Relaxed structures from a DFT study of these cases:
- the reaction Hf(hfac)* + F* + Hhfac(g) → Hf(hfac)2* + HF(g) at a top Hf atom (originally bonded to already come out onto the surface, 6.3 Å from its site, and has 6 F) on fluorinated monoclinic HfO2(-111), with 18.3 F per nm²
- the reaction Hf(hfac)2* + 2 F* → Hf vacancy + HfF2(hfac)2(g) at a top Hf atom (originally bonded to already come out onto the surface, 6.3 Å from its site, and has 6 F) on fluorinated monoclinic HfO2(-111), with 18.3 F per nm²
- the reaction Hf* + 4 F* → Hf vacancy + HfF4(g) at a top Hf atom (originally bonded to already come out onto the surface, 6.3 Å from its site, and has 6 F) on fluorinated monoclinic HfO2(-111), with 18.3 F per nm²
- the reaction Hf* + 4 F* + 2 Hhfac(g) → Hf vacancy + HfF2(hfac)2(g) + 2 HF(g) at a top Hf atom (originally bonded to already come out onto the surface, 6.3 Å from its site, and has 6 F) on fluorinated monoclinic HfO2(-111), with 18.3 F per nm²
- a top Hf atom (originally bonded to already come out onto the surface, 6.3 Å from its site, and has 6 F) carrying 1 hfac (the surface has 1 F fewer) on fluorinated monoclinic HfO2(-111), with 18.3 F per nm²
- a top Hf atom (originally bonded to already come out onto the surface, 6.3 Å from its site, and has 6 F) carrying 2 hfac (the surface has 2 F fewer) on fluorinated monoclinic HfO2(-111), with 18.3 F per nm²

They can include metastable forms and reference structures, such as a clean host or a free molecule. Learned potentials proposed many of the starting structures, and made any amorphous part.

A slab (C10F58H2Hf36O52), relaxed in r2SCAN+rVV10 with the first 48 atoms held:
158
Lattice="11.8704 0 0 -4.9449 11.0328 0 0 0 30" pbc="T T F"
F 9.338 1.95 6.002
F 3.736 5.632 6
F -1.868 9.308 6
F 6.496 1.331 6.55
F 0.893 5.012 6.549
F 7.156 8.689 6.55
F 2.478 2.904 6.79
F 8.741 6.584 6.793
F 3.136 10.257 6.793
F -0.059 2.375 6.91
F 6.208 6.051 6.912
F 0.603 9.726 6.913
F 7.902 3.656 7.112
F 2.297 7.333 7.113
F -3.308 11.009 7.113
F 10.588 0.273 7.436
F 4.982 3.952 7.436
F -0.624 7.63 7.437
O 4.238 0.622 7.831
Hf 9.644 2.478 7.787
O -1.368 4.301 7.831
Hf 4.039 6.155 7.787
O 4.898 7.978 7.832
Hf -1.566 9.832 7.787
Hf 6.326 0.195 8.047
Hf 0.721 3.875 8.045
Hf 6.986 7.552 8.046
Hf 3.796 2.488 8.232
Hf -1.809 6.166 8.234
Hf 4.457 9.844 8.233
F 8.348 0.873 8.5
F 2.743 4.551 8.499
F -2.862 8.229 8.502
Hf 0.484 0.349 8.714
Hf 6.749 4.027 8.713
Hf 1.143 7.705 8.713
F 1.806 2.053 8.871
O 5.873 2.157 8.941
F 8.072 5.729 8.873
O 0.267 5.835 8.941
F 2.467 9.407 8.875
O 6.533 9.512 8.942
O -0.677 2.062 9.205
O 5.588 5.74 9.205
O -0.017 9.419 9.206
O 8.494 3.226 9.455
O 2.889 6.904 9.455
O -2.716 10.583 9.456
O 3.812 2.936 10.166
O -1.797 6.562 10.172
O 4.473 10.267 10.164
O 6.581 0.201 10.481
O 0.99 3.856 10.474
O 7.247 7.563 10.479
O 0.217 0.233 10.787
O 6.467 3.952 10.816
O 0.886 7.618 10.802
Hf 5.466 1.981 11.114
Hf -0.092 5.621 11.072
Hf 6.158 9.331 11.108
O 4.171 0.413 11.222
Hf -0.317 2.24 11.293
Hf 5.995 5.993 11.314
O 4.845 7.784 11.332
Hf 0.354 9.676 11.332
O -1.34 4.046 11.411
O 9.581 1.702 11.471
Hf 8.514 3.53 11.504
Hf 2.916 7.144 11.493
Hf -2.695 10.837 11.525
O 4.038 5.377 11.581
O -1.567 9.047 11.607
Hf 8.344 0.153 11.663
Hf 2.757 3.768 11.723
Hf -2.877 7.465 11.725
O 1.735 1.883 12.013
O 8.053 5.564 11.993
O 2.469 9.232 11.99
O 7.208 1.949 12.299
O 1.657 5.576 12.305
O -3.979 9.275 12.349
O -1.175 6.49 12.583
O 5.123 10.24 12.628
O 4.379 2.783 12.663
O -0.407 1.492 13.319
O 6.135 6.404 13.324
O 0.531 10.3 13.345
O 8.681 3.701 13.539
F 0.732 7.785 13.533
O -2.413 10.996 13.683
O 3.101 7.376 13.799
O 8.125 0.177 13.852
O 2.299 3.592 13.875
O -3.118 7.301 13.863
F 6.234 3.884 13.953
Hf 2.218 9.291 14.033
Hf 1.412 1.701 14.158
Hf 7.793 5.428 14.227
F 0.034 5.008 14.323
Hf 10.242 0.149 14.415
Hf 7.677 2.2 14.479
Hf -1.007 6.869 14.493
F 5.635 1.511 14.628
Hf 2.017 5.598 14.562
F 6.38 8.739 14.593
Hf 4.343 3.368 14.676
O 4.066 5.312 14.652
Hf -3.368 9.201 14.717
Hf 4.951 7.182 14.864
O -1.309 8.801 14.871
F 4.088 9.232 15.033
F -4.587 10.917 15.05
Hf -0.62 10.738 15.123
O 9.572 1.874 15.216
F 3.266 1.705 15.335
F -2.311 5.597 15.394
F 6.583 6.175 15.738
F 0.772 6.859 15.699
F 1.176 9.613 15.699
F 0.601 2.313 15.796
F 7.734 3.837 15.779
F -2.45 10.513 16.114
F 2.125 4.669 16.246
F 7.515 1.295 16.364
F 5.114 3.332 16.425
F -3.668 8.274 16.351
F 5.171 10.887 16.473
F 4.169 7.138 16.605
F 4.808 0.254 16.881
Hf 9.412 1.69 17.299
O -1.48 3.559 17.519
F -1.083 6.195 17.55
C -0.479 3.963 18.173
O 11.094 1.192 18.437
O 8.093 2.849 18.445
F 2.061 8.989 18.361
O 8.507 0.236 18.55
F 6.311 4.811 18.525
C -0.413 5.475 18.457
F 0.836 5.923 18.524
F -3.386 10.866 18.727
C 0.268 1.796 18.837
C 0.489 3.158 18.768
C 6.95 2.565 18.922
C 7.32 0.202 18.992
C 6.472 1.288 19.168
H 1.375 3.598 19.197
C 6.12 3.786 19.34
F 4.816 3.5 19.392
C 1.916 9.826 19.391
C 1.289 0.874 19.51
H 5.469 1.142 19.533
F -1.001 5.684 19.647
F 2.434 1.514 19.779
F 0.638 9.803 19.777
F 2.671 9.38 20.404
F 6.511 4.154 20.578
F 0.783 0.417 20.665

A slab (C10F58H2Hf36O52), relaxed in r2SCAN+rVV10 with the first 48 atoms held:
158
Lattice="11.8704 0 0 -4.9449 11.0328 0 0 0 30" pbc="T T F"
F 9.338 1.95 6.002
F 3.736 5.632 6
F -1.868 9.308 6
F 6.496 1.331 6.55
F 0.893 5.012 6.549
F 7.156 8.689 6.55
F 2.478 2.904 6.79
F 8.741 6.584 6.793
F 3.136 10.257 6.793
F -0.059 2.375 6.91
F 6.208 6.051 6.912
F 0.603 9.726 6.913
F 7.902 3.656 7.112
F 2.297 7.333 7.113
F -3.308 11.009 7.113
F 10.588 0.273 7.436
F 4.982 3.952 7.436
F -0.624 7.63 7.437
O 4.238 0.622 7.831
Hf 9.644 2.478 7.787
O -1.368 4.301 7.831
Hf 4.039 6.155 7.787
O 4.898 7.978 7.832
Hf -1.566 9.832 7.787
Hf 6.326 0.195 8.047
Hf 0.721 3.875 8.045
Hf 6.986 7.552 8.046
Hf 3.796 2.488 8.232
Hf -1.809 6.166 8.234
Hf 4.457 9.844 8.233
F 8.348 0.873 8.5
F 2.743 4.551 8.499
F -2.862 8.229 8.502
Hf 0.484 0.349 8.714
Hf 6.749 4.027 8.713
Hf 1.143 7.705 8.713
F 1.806 2.053 8.871
O 5.873 2.157 8.941
F 8.072 5.729 8.873
O 0.267 5.835 8.941
F 2.467 9.407 8.875
O 6.533 9.512 8.942
O -0.677 2.062 9.205
O 5.588 5.74 9.205
O -0.017 9.419 9.206
O 8.494 3.226 9.455
O 2.889 6.904 9.455
O -2.716 10.583 9.456
O 3.801 2.918 10.171
O -1.793 6.533 10.196
O 4.472 10.272 10.16
O 6.562 0.208 10.47
O 0.99 3.875 10.493
O 7.28 7.566 10.492
O 0.209 0.22 10.785
O 6.463 3.951 10.823
O 0.879 7.613 10.822
Hf 5.439 1.996 11.135
Hf -0.081 5.623 11.088
Hf 6.16 9.329 11.107
O 4.858 7.784 11.229
O 4.173 0.409 11.282
Hf -0.323 2.234 11.294
Hf 5.984 6.003 11.326
Hf 0.352 9.68 11.313
O 9.571 1.692 11.464
Hf 8.51 3.51 11.504
O -1.335 4.047 11.463
Hf 2.938 7.168 11.486
Hf -2.701 10.826 11.531
O 4.027 5.379 11.556
O -1.581 9.026 11.574
Hf 8.326 0.139 11.653
Hf 2.759 3.775 11.737
Hf -2.874 7.453 11.73
O 1.724 1.86 11.988
O 8.058 5.547 11.991
O 2.433 9.246 11.977
O 7.186 1.923 12.298
O 1.641 5.621 12.373
O -3.977 9.265 12.375
O 5.1 10.218 12.622
O 4.351 2.798 12.7
O -1.067 6.512 12.668
O -0.425 1.473 13.301
O 6.14 6.476 13.321
O 0.482 10.066 13.369
O 8.626 3.658 13.535
O 3.217 7.435 13.594
O -2.418 10.975 13.687
O 8.09 0.136 13.839
O 2.222 3.606 13.795
O -3.132 7.259 13.858
F 6.199 3.83 13.993
Hf 1.403 1.712 14.141
Hf 2.244 9.249 14.059
Hf 7.717 5.383 14.179
Hf 10.238 0.134 14.399
F 0.873 7.483 14.363
Hf 7.606 2.151 14.472
O 4.175 5.336 14.512
Hf 2.162 5.657 14.528
F 5.56 1.421 14.592
Hf -1.153 6.833 14.579
F 6.346 8.759 14.561
Hf -3.41 9.195 14.69
Hf 4.262 3.385 14.786
O -1.346 8.762 14.882
F 0.164 5.24 14.962
Hf 4.934 7.196 15
F -4.589 10.92 15.034
F 4.055 9.244 15.111
Hf -0.647 10.708 15.15
O 9.513 1.83 15.186
F 3.206 1.675 15.353
F -2.429 5.493 15.399
F 0.54 2.342 15.733
F 6.559 6.017 15.717
F 1.207 9.694 15.724
F 7.741 3.729 15.809
F 2.63 4.291 16.038
F 2.811 6.963 15.955
F -2.493 10.448 16.12
F 8.195 8.182 16.298
F 7.464 1.224 16.366
F 5.224 3.301 16.424
F 5.25 10.924 16.474
F 5.129 7.665 16.84
F 4.721 0.233 16.906
F -0.851 6.723 16.987
Hf 9.31 1.677 17.26
O -1.576 3.553 17.388
F 0.462 5.139 17.72
C -1.863 4.671 17.898
C -0.702 5.692 17.952
F 2.51 8.649 18.289
O 7.98 2.805 18.448
O 8.515 0.095 18.464
C 8.796 5.025 18.465
F 1.655 0.476 18.61
O 10.894 1.286 18.576
F 5.95 5.453 18.627
C 7.835 4.036 18.678
H 8.611 6.038 18.792
C 4.171 10.16 19.002
C 11.256 0.202 19.141
F -0.681 6.334 19.107
C 6.503 4.458 19.324
C 3.259 8.972 19.342
C 5.525 10.116 19.341
F 5.656 3.45 19.408
C 0.836 0.236 19.631
F 3.953 7.897 19.722
H 5.938 9.234 19.801
F -3.747 10.114 20.204
F 2.441 9.319 20.349
F 0.982 1.215 20.534
F 6.749 4.918 20.571

A slab (C10F58H2Hf36O52), relaxed in r2SCAN+rVV10 with the first 48 atoms held:
158
Lattice="11.8704 0 0 -4.9449 11.0328 0 0 0 30" pbc="T T F"
F 9.338 1.95 6.002
F 3.736 5.632 6
F -1.868 9.308 6
F 6.496 1.331 6.55
F 0.893 5.012 6.549
F 7.156 8.689 6.55
F 2.478 2.904 6.79
F 8.741 6.584 6.793
F 3.136 10.257 6.793
F -0.059 2.375 6.91
F 6.208 6.051 6.912
F 0.603 9.726 6.913
F 7.902 3.656 7.112
F 2.297 7.333 7.113
F -3.308 11.009 7.113
F 10.588 0.273 7.436
F 4.982 3.952 7.436
F -0.624 7.63 7.437
O 4.238 0.622 7.831
Hf 9.644 2.478 7.787
O -1.368 4.301 7.831
Hf 4.039 6.155 7.787
O 4.898 7.978 7.832
Hf -1.566 9.832 7.787
Hf 6.326 0.195 8.047
Hf 0.721 3.875 8.045
Hf 6.986 7.552 8.046
Hf 3.796 2.488 8.232
Hf -1.809 6.166 8.234
Hf 4.457 9.844 8.233
F 8.348 0.873 8.5
F 2.743 4.551 8.499
F -2.862 8.229 8.502
Hf 0.484 0.349 8.714
Hf 6.749 4.027 8.713
Hf 1.143 7.705 8.713
F 1.806 2.053 8.871
O 5.873 2.157 8.941
F 8.072 5.729 8.873
O 0.267 5.835 8.941
F 2.467 9.407 8.875
O 6.533 9.512 8.942
O -0.677 2.062 9.205
O 5.588 5.74 9.205
O -0.017 9.419 9.206
O 8.494 3.226 9.455
O 2.889 6.904 9.455
O -2.716 10.583 9.456
O 3.802 2.918 10.172
O -1.793 6.534 10.196
O 4.472 10.273 10.159
O 6.562 0.208 10.471
O 0.99 3.875 10.493
O 7.28 7.567 10.491
O 0.21 0.22 10.784
O 6.463 3.95 10.824
O 0.879 7.613 10.822
Hf 5.44 1.996 11.137
Hf -0.08 5.623 11.088
Hf 6.16 9.33 11.106
O 4.858 7.784 11.228
O 4.173 0.409 11.282
Hf -0.322 2.234 11.293
Hf 5.984 6.003 11.324
Hf 0.352 9.68 11.314
O 9.571 1.692 11.465
Hf 8.51 3.509 11.504
O -1.336 4.047 11.461
Hf 2.938 7.168 11.486
Hf -2.7 10.826 11.53
O 4.027 5.379 11.556
O -1.58 9.027 11.575
Hf 8.325 0.139 11.654
Hf 2.76 3.775 11.738
Hf -2.873 7.454 11.729
O 1.727 1.86 11.987
O 8.058 5.548 11.99
O 2.433 9.245 11.979
O 7.186 1.922 12.301
O 1.64 5.62 12.374
O -3.977 9.266 12.373
O 5.1 10.217 12.62
O 4.352 2.798 12.703
O -1.069 6.509 12.668
O -0.421 1.474 13.298
O 6.139 6.475 13.321
O 0.484 10.071 13.37
O 8.622 3.66 13.535
O 3.217 7.433 13.594
O -2.418 10.976 13.688
O 8.093 0.136 13.841
O 2.223 3.607 13.797
O -3.133 7.26 13.857
F 6.199 3.83 14.001
Hf 1.404 1.714 14.14
Hf 2.244 9.248 14.062
Hf 7.717 5.385 14.176
Hf 10.238 0.138 14.394
F 0.87 7.486 14.35
Hf 7.609 2.151 14.477
O 4.175 5.337 14.518
Hf 2.161 5.658 14.529
F 5.563 1.422 14.601
Hf -1.154 6.835 14.578
F 6.348 8.759 14.557
Hf -3.41 9.197 14.687
Hf 4.262 3.386 14.791
O -1.347 8.763 14.879
F 0.165 5.248 14.975
Hf 4.936 7.197 14.997
F -4.59 10.921 15.035
F 4.055 9.239 15.108
O 9.523 1.842 15.178
Hf -0.647 10.708 15.151
F 3.206 1.675 15.355
F -2.43 5.493 15.396
F 0.535 2.344 15.73
F 6.563 6.018 15.716
F 1.205 9.69 15.725
F 7.744 3.721 15.816
F 2.629 4.291 16.041
F 2.798 6.968 15.956
F -2.493 10.447 16.121
F 8.192 8.186 16.298
F 7.487 1.212 16.371
F 5.221 3.3 16.43
F 5.237 10.925 16.458
F 5.129 7.659 16.839
F 4.72 0.231 16.908
F -0.865 6.748 16.981
Hf 9.335 1.699 17.252
O -1.575 3.586 17.387
F 0.446 5.184 17.757
C -1.877 4.699 17.901
C -0.726 5.732 17.962
F 2.614 8.662 18.349
O 7.992 2.806 18.445
O 8.596 0.129 18.505
F 1.731 0.779 18.511
O 10.976 1.318 18.499
C 8.777 5.037 18.467
F 5.916 5.411 18.612
C 7.829 4.034 18.676
H 8.579 6.046 18.798
C 11.372 0.231 19.031
C 4.281 10.19 19.003
F -0.73 6.389 19.108
C 6.49 4.436 19.32
C 5.652 10.141 19.263
F 5.663 3.412 19.417
C 3.386 9 19.38
C 0.969 0.267 19.47
H 6.09 9.253 19.686
F 4.096 7.934 19.754
F -3.52 10.08 19.778
F 2.591 9.352 20.403
F 1.083 1.042 20.561
F 6.728 4.916 20.561

A slab (C10F58H2Hf36O52), relaxed in r2SCAN+rVV10 with the first 48 atoms held:
158
Lattice="11.8704 0 0 -4.9449 11.0328 0 0 0 30" pbc="T T F"
F 9.338 1.95 6.002
F 3.736 5.632 6
F -1.868 9.308 6
F 6.496 1.331 6.55
F 0.893 5.012 6.549
F 7.156 8.689 6.55
F 2.478 2.904 6.79
F 8.741 6.584 6.793
F 3.136 10.257 6.793
F -0.059 2.375 6.91
F 6.208 6.051 6.912
F 0.603 9.726 6.913
F 7.902 3.656 7.112
F 2.297 7.333 7.113
F -3.308 11.009 7.113
F 10.588 0.273 7.436
F 4.982 3.952 7.436
F -0.624 7.63 7.437
O 4.238 0.622 7.831
Hf 9.644 2.478 7.787
O -1.368 4.301 7.831
Hf 4.039 6.155 7.787
O 4.898 7.978 7.832
Hf -1.566 9.832 7.787
Hf 6.326 0.195 8.047
Hf 0.721 3.875 8.045
Hf 6.986 7.552 8.046
Hf 3.796 2.488 8.232
Hf -1.809 6.166 8.234
Hf 4.457 9.844 8.233
F 8.348 0.873 8.5
F 2.743 4.551 8.499
F -2.862 8.229 8.502
Hf 0.484 0.349 8.714
Hf 6.749 4.027 8.713
Hf 1.143 7.705 8.713
F 1.806 2.053 8.871
O 5.873 2.157 8.941
F 8.072 5.729 8.873
O 0.267 5.835 8.941
F 2.467 9.407 8.875
O 6.533 9.512 8.942
O -0.677 2.062 9.205
O 5.588 5.74 9.205
O -0.017 9.419 9.206
O 8.494 3.226 9.455
O 2.889 6.904 9.455
O -2.716 10.583 9.456
O 3.794 2.922 10.172
O -1.799 6.541 10.181
O 4.473 10.275 10.162
O 6.569 0.196 10.475
O 0.984 3.859 10.481
O 7.272 7.567 10.481
O 0.227 0.238 10.791
O 6.462 3.945 10.82
O 0.882 7.619 10.825
Hf 5.457 1.986 11.108
Hf -0.083 5.622 11.081
Hf 6.161 9.332 11.103
O 4.864 7.781 11.233
O 4.183 0.411 11.298
Hf -0.323 2.24 11.302
Hf 5.98 6.002 11.322
Hf 0.363 9.672 11.331
O 9.572 1.696 11.484
Hf 8.51 3.514 11.504
O -1.342 4.053 11.459
Hf 2.935 7.154 11.492
Hf -2.693 10.831 11.536
O 4.031 5.361 11.573
O -1.58 9.046 11.567
Hf 8.331 0.126 11.671
Hf 2.746 3.778 11.742
Hf -2.873 7.467 11.709
O 1.731 1.898 12.041
O 8.035 5.561 11.988
O 2.452 9.231 12.008
O 7.188 1.917 12.297
O 1.632 5.585 12.337
O -3.972 9.27 12.359
O -1.102 6.564 12.61
O 5.128 10.239 12.617
O 4.36 2.79 12.668
O -0.405 1.496 13.319
O 6.051 6.384 13.35
O 0.512 10.03 13.389
O 8.614 3.675 13.535
O 3.25 7.374 13.557
O -2.418 10.975 13.698
O -3.158 7.251 13.84
O 8.101 0.132 13.854
O 2.31 3.626 13.944
F 6.197 3.828 13.956
Hf 2.278 9.181 14.108
Hf 1.413 1.707 14.176
Hf 7.689 5.39 14.174
F 0.834 7.461 14.346
Hf 10.232 0.167 14.395
Hf 7.631 2.139 14.47
F 0.031 5.135 14.535
Hf -1.195 6.798 14.537
F 5.588 1.4 14.572
Hf 2.086 5.694 14.6
F 6.411 8.659 14.561
Hf 4.325 3.328 14.687
Hf -3.408 9.179 14.706
O 4.072 5.286 14.873
O -1.349 8.74 14.879
Hf 4.919 7.178 15.048
F 4.164 9.268 15.015
F -4.607 10.891 15.032
Hf -0.632 10.672 15.15
O 9.54 1.888 15.174
F 3.246 1.677 15.355
F 9.385 5.514 15.421
F 6.574 6.029 15.744
F 1.219 9.679 15.74
F 0.563 2.31 15.783
F 7.688 3.715 15.805
F 2.799 7.327 15.833
F -2.493 10.45 16.122
F 1.8 4.979 16.342
F -3.618 8.158 16.32
F 7.522 1.204 16.366
F 5.138 3.225 16.412
F 5.206 10.958 16.453
F -0.601 6.475 16.809
F 4.73 0.208 16.903
F 5.144 7.698 16.87
Hf 9.356 1.761 17.257
O -1.655 3.701 17.444
C -2.061 4.803 17.92
C -0.988 5.909 18.056
F 1.812 1.087 18.41
O 11.072 1.399 18.397
O 7.932 2.779 18.436
C 8.549 5.062 18.427
F 2.752 8.713 18.457
O 8.698 0.211 18.566
C 7.674 3.994 18.64
F 5.71 5.302 18.628
F 0.114 5.429 18.574
H 8.262 6.06 18.72
F -1.414 6.941 18.76
C 11.504 0.315 18.905
C 4.416 10.274 19.031
C 5.799 10.23 19.201
C 1.128 0.335 19.258
F 5.522 3.248 19.302
C 6.31 4.305 19.281
F -3.303 10.132 19.256
C 3.546 9.083 19.461
H 6.266 9.345 19.602
F 4.28 8.034 19.839
F 1.278 0.844 20.495
F 2.774 9.448 20.496
F 6.516 4.712 20.553

A slab (C10F58H2Hf36O52), relaxed in r2SCAN+rVV10 with the first 48 atoms held:
158
Lattice="11.8704 0 0 -4.9449 11.0328 0 0 0 30" pbc="T T F"
F 9.338 1.95 6.002
F 3.736 5.632 6
F -1.868 9.308 6
F 6.496 1.331 6.55
F 0.893 5.012 6.549
F 7.156 8.689 6.55
F 2.478 2.904 6.79
F 8.741 6.584 6.793
F 3.136 10.257 6.793
F -0.059 2.375 6.91
F 6.208 6.051 6.912
F 0.603 9.726 6.913
F 7.902 3.656 7.112
F 2.297 7.333 7.113
F -3.308 11.009 7.113
F 10.588 0.273 7.436
F 4.982 3.952 7.436
F -0.624 7.63 7.437
O 4.238 0.622 7.831
Hf 9.644 2.478 7.787
O -1.368 4.301 7.831
Hf 4.039 6.155 7.787
O 4.898 7.978 7.832
Hf -1.566 9.832 7.787
Hf 6.326 0.195 8.047
Hf 0.721 3.875 8.045
Hf 6.986 7.552 8.046
Hf 3.796 2.488 8.232
Hf -1.809 6.166 8.234
Hf 4.457 9.844 8.233
F 8.348 0.873 8.5
F 2.743 4.551 8.499
F -2.862 8.229 8.502
Hf 0.484 0.349 8.714
Hf 6.749 4.027 8.713
Hf 1.143 7.705 8.713
F 1.806 2.053 8.871
O 5.873 2.157 8.941
F 8.072 5.729 8.873
O 0.267 5.835 8.941
F 2.467 9.407 8.875
O 6.533 9.512 8.942
O -0.677 2.062 9.205
O 5.588 5.74 9.205
O -0.017 9.419 9.206
O 8.494 3.226 9.455
O 2.889 6.904 9.455
O -2.716 10.583 9.456
O 3.785 2.92 10.191
O -1.794 6.561 10.175
O 4.483 10.299 10.16
O 6.584 0.209 10.47
O 1 3.846 10.509
O 7.278 7.554 10.476
O 0.214 0.258 10.805
O 6.482 3.946 10.812
O 0.871 7.616 10.815
Hf 5.456 2.005 11.112
Hf -0.067 5.64 11.107
Hf 6.154 9.314 11.072
O 4.87 7.772 11.19
O 4.196 0.42 11.265
Hf -0.268 2.302 11.26
O -1.372 4.083 11.329
Hf 5.969 5.988 11.283
Hf 0.362 9.675 11.297
Hf 8.544 3.499 11.521
Hf 2.922 7.132 11.505
O -1.584 9.039 11.543
Hf -2.676 10.854 11.498
O 9.651 1.691 11.593
O 4.043 5.356 11.556
Hf 8.34 0.131 11.681
Hf -2.843 7.454 11.712
Hf 2.763 3.786 11.843
O 8.013 5.535 12.02
O 2.411 9.241 11.967
O 1.749 1.832 12.072
O 7.223 1.916 12.276
O 1.67 5.588 12.277
O -3.97 9.261 12.309
O -1.147 6.543 12.636
O 5.087 10.181 12.616
O 4.451 2.839 12.707
F -0.242 2.499 13.349
O 5.966 6.309 13.347
O 0.436 9.984 13.368
O 3.423 7.548 13.527
O 8.717 3.656 13.631
O -2.287 10.894 13.614
O 8.044 0.037 13.869
O -3.221 7.318 13.855
O 2.327 3.621 14.01
Hf 7.666 5.372 14.121
F 0.892 7.424 14.064
Hf 2.184 9.148 14.055
O 0.19 0.016 14.225
Hf 1.448 1.635 14.259
F -0.032 4.975 14.325
F 6.203 8.698 14.441
Hf -3.505 9.332 14.438
Hf 7.68 2.101 14.451
O 6.42 3.761 14.501
Hf 5.193 10.694 14.533
Hf -1.177 6.805 14.604
F 5.658 1.282 14.655
Hf 4.479 3.336 14.779
F 9.742 1.576 14.909
Hf 4.82 7.045 14.922
O 3.965 5.26 14.962
Hf 1.83 5.467 15.036
O -1.489 8.753 15
Hf -0.678 10.624 15.095
F 3.334 1.606 15.216
F 3.918 9.233 15.331
F 9.331 5.544 15.466
F 6.611 6.12 15.733
F 1.161 9.659 15.725
F 0.707 2.162 15.93
F 2.743 7.148 15.898
F -2.848 10.653 15.943
F 0.145 6.501 16.142
F 7.646 1.968 16.348
F 7.801 8.496 16.299
F 5.861 10.344 16.504
F 1.874 4.519 16.644
F 4.734 3.158 16.666
F 5.278 7.841 16.807
F -0.496 11.007 16.959
Hf 6.65 9.034 17.926
F -0.607 8.497 18.296
F 6.786 4.508 18.447
F 2.235 9.26 18.413
F -0.303 2.551 18.549
O -3.295 8.953 18.724
O 6.913 10.947 18.735
O 6.669 7.164 18.897
C 1.011 0.628 18.974
C -2.415 9.829 19
C 2.313 0.161 19.081
F 1.78 2.867 19.062
O 4.911 9.149 19.069
C 5.692 6.433 19.239
H 3.133 0.836 19.267
C 0.708 2.103 19.273
C -1.052 9.216 19.328
C 4.384 6.868 19.443
C 4.089 8.221 19.352
C 6.065 4.96 19.465
F 4.984 4.193 19.61
C 2.663 8.735 19.564
F -0.148 10.138 19.649
H 3.613 6.162 19.705
F 1.824 7.761 19.929
F -1.195 8.389 20.378
F 2.648 9.683 20.503
F 0.372 2.204 20.577
F 6.8 4.869 20.585
